Relaxed point defects in VCoSn4 (I422)

Each is one defect in a periodic cell, named by the atoms that it adds and removes. Nearby atoms may have rearranged, and its site needn't be the most stable one. Unless it was free, the lattice is the bulk crystal's, which may come from another functional.

One V vacancy (Co8Sn32V7, net moment 2.5 μB), relaxed in r2SCAN:
47
Lattice="6.5822 6.5822 -5.4552 -13.1643 -13.1643 0 -13.1852 0.0209 10.9105" pbc="T T T"
Sn -5.514 -4.454 -4.088
Sn 1.078 2.218 -4.082
Co 0 0 -2.769
Co -6.582 -6.582 -2.686
V 3.285 3.297 -2.728
Sn -8.8 -7.66 -1.373
Sn -7.668 -4.364 -1.364
Sn -5.491 -2.2 -1.381
Sn -2.128 -1.068 -1.367
Sn -1.072 2.122 -1.375
Sn 1.087 4.383 -1.352
Co -9.908 -9.908 0
V -6.582 -6.582 0
Co -3.256 -3.256 0
Co -3.27 3.27 0
Sn -14.243 -8.79 1.353
Sn -10.964 -7.674 1.381
Sn -8.801 -5.497 1.364
Sn -12.107 -4.353 1.353
Sn -7.675 -2.205 1.38
Sn -4.383 -1.087 1.352
Sn -2.122 1.072 1.375
Sn -5.51 2.226 1.38
V -16.458 -9.855 2.728
Co -13.175 -6.572 2.728
V -9.892 -3.289 2.728
Co -6.593 0.01 2.728
Sn -17.542 -12.072 4.076
Sn -15.393 -7.64 4.102
Sn -10.956 -5.503 4.102
Sn -14.277 -4.361 4.074
Sn -12.1 -2.198 4.091
Sn -8.808 -1.072 4.076
Sn -7.69 2.22 4.103
Sn -5.531 4.481 4.08
Co -16.497 -9.832 5.455
V -13.175 -6.572 5.455
V -6.593 0.01 5.455
Sn -20.836 -8.69 6.822
Sn -17.646 -7.633 6.831
Sn -15.384 -5.474 6.808
Sn -14.263 -2.197 6.829
Sn -10.967 -1.065 6.82
Sn -8.803 1.113 6.836
V -16.47 -3.276 8.183
Sn -24.221 -12.075 9.544
Sn -17.549 -5.483 9.537

One Co vacancy (Co7Sn32V8, net moment 0.8 μB), relaxed in r2SCAN:
47
Lattice="6.5822 6.5822 -5.4552 -13.1643 -13.1643 0 -13.1852 0.0209 10.9105" pbc="T T T"
V 0 0 -5.39
Sn -5.471 -4.397 -4.147
Sn 1.09 2.25 -4.06
V -9.84 -9.84 -2.728
V -3.325 -3.325 -2.728
Co 0 0 -2.728
Sn -5.51 -2.214 -1.355
Sn -2.25 -1.09 -1.396
Sn -1.107 2.246 -1.394
Sn 1.104 4.388 -1.364
Sn -8.767 -7.693 -1.308
Sn -7.701 -4.398 -1.324
V 0 0 -0.066
Co -3.292 -3.29 0
Sn -2.185 1.119 1.324
Sn -14.244 -8.798 1.358
Sn -10.97 -7.686 1.364
Sn -8.828 -5.475 1.394
Sn -12.105 -4.345 1.358
Sn -7.684 -2.203 1.364
Sn -4.368 -1.072 1.355
Sn -5.501 2.224 1.364
V -16.436 -9.892 2.728
Co -13.175 -6.572 2.73
V -9.913 -3.251 2.728
Co -6.593 0.01 2.725
Sn -17.53 -12.084 4.097
Sn -15.388 -7.663 4.092
Sn -10.961 -5.481 4.092
Sn -14.257 -4.347 4.1
Sn -12.066 -2.164 4.131
Sn -8.819 -1.059 4.097
Sn -7.707 2.215 4.092
Sn -5.496 4.357 4.062
Co -16.462 -9.859 5.455
V -13.175 -6.572 5.455
Co -16.475 -3.271 5.455
Co -9.887 -3.284 5.455
V -6.593 0.01 5.455
Sn -20.879 -8.746 6.763
Sn -17.583 -7.68 6.779
Sn -15.4 -5.489 6.811
Sn -10.939 -1.086 6.849
Sn -8.798 1.125 6.819
Sn -14.275 -2.229 6.851
Sn -24.1 -12.053 9.515
Sn -17.582 -5.45 9.603

One Sn vacancy (Co8Sn31V8, net moment 0.8 μB), relaxed in r2SCAN:
47
Lattice="6.5822 6.5822 -5.4552 -13.1643 -13.1643 0 -13.1852 0.0209 10.9105" pbc="T T T"
Sn 1.121 2.17 -4.091
Sn -8.82 -7.635 -1.364
Sn -7.621 -4.351 -1.404
Sn -5.523 -2.226 -1.41
Sn -2.223 -1.069 -1.364
Sn -1.065 2.232 -1.318
Sn 1.06 4.33 -1.324
Co -9.877 -3.287 -0.009
V -6.584 -0.004 0.007
V -0.012 6.57 0.002
Sn -11.048 -7.824 1.344
Sn -14.407 -8.631 1.364
Sn -8.777 -5.487 1.362
Sn -12.089 -4.377 1.357
Sn -7.658 -2.215 1.364
Sn -4.386 -1.096 1.366
Sn -2.049 1.175 1.383
Sn -5.496 2.216 1.37
V -16.443 -9.861 2.726
Co -13.177 -6.555 2.749
V -9.87 -3.289 2.721
Co -6.586 0.004 2.737
Sn -8.85 -1.016 4.026
Sn -17.525 -12.095 4.091
Sn -10.94 -5.515 4.091
Sn -14.24 -4.368 4.068
Sn -12.088 -2.215 4.115
Sn -7.68 2.198 4.104
Sn -5.489 4.389 4.079
Sn -15.439 -7.605 4.157
Co -9.9 -3.278 5.434
V -6.628 6.555 5.437
V -13.17 0.026 5.451
Sn -20.853 -8.809 6.827
Sn -17.608 -7.627 6.844
Sn -15.411 -5.43 6.794
Sn -14.228 -2.185 6.812
Sn -10.974 -1.056 6.823
Sn -8.818 1.101 6.815
V -16.428 -3.245 8.201
Co -13.181 0.023 8.188
V -9.9 3.297 8.187
Co -19.83 -6.688 8.268
Sn -17.663 -5.434 9.356
Sn -24.186 -11.957 9.738
Co -22.932 -9.79 10.826
Co -16.478 -3.274 10.905
